Relaxed surfaces of AlTePd2 (P4/nmm)

Miller indices refer to the conventional cell with roughly a = 4.2 Å, c = 7.9 Å. A slab's termination, or an adsorbate's site, needn't be the most stable one. Unless it was free, the lattice is the bulk crystal's, which may come from another functional.

A (001) slab (2 Al, 4 Pd and 2 Te atoms), relaxed in r2SCAN:
8
Lattice="4.2243 0 0 0 4.2243 0 0 0 20.7509" pbc="T T F"
Te 1.056 1.056 7.148
Pd 3.168 1.056 8.897
Pd 1.056 3.168 8.897
Al 1.056 1.056 10.398
Al 3.168 3.168 10.353
Pd 3.168 1.056 11.854
Pd 1.056 3.168 11.854
Te 3.168 3.168 13.603

A (001) slab with F added as an adsorbate (4 Al, 1 F, 8 Pd and 4 Te atoms), relaxed in r2SCAN with the first 10 atoms held:
17
Lattice="4.2243 4.2243 0 -4.2243 4.2243 0 0 0 20.7509" pbc="T T F"
Te 1.056 1.056 5.898
Te 1.056 5.28 5.898
Pd -1.056 1.056 7.647
Pd -3.168 3.168 7.647
Pd 1.056 3.168 7.647
Pd -1.056 5.28 7.647
Al 1.056 1.056 9.148
Al -1.056 3.168 9.103
Al 3.168 3.168 9.103
Al 1.056 5.28 9.148
Pd -3.144 3.176 10.584
Pd 1.091 3.167 10.632
Pd 3.169 5.248 10.632
Pd -1.065 5.258 10.583
Te -1.075 3.194 12.353
Te 3.029 3.308 12.518
F 1.866 4.465 13.636

A (001) slab with F added as an adsorbate (4 Al, 1 F, 8 Pd and 4 Te atoms), relaxed in r2SCAN with the first 10 atoms held:
17
Lattice="4.2243 4.2243 0 -4.2243 4.2243 0 0 0 20.7509" pbc="T T F"
Te 1.056 1.056 5.898
Te 1.056 5.28 5.898
Pd -1.056 1.056 7.647
Pd -3.168 3.168 7.647
Pd 1.056 3.168 7.647
Pd -1.056 5.28 7.647
Al 1.056 1.056 9.148
Al -1.056 3.168 9.103
Al 3.168 3.168 9.103
Al 1.056 5.28 9.148
Pd -3.109 3.168 10.54
Pd 1.075 3.168 10.613
Pd -1.077 5.306 10.657
Pd 3.147 5.255 10.657
Te -1.124 3.168 12.363
Te 3.139 3.168 12.471
F 1.681 3.168 13.815
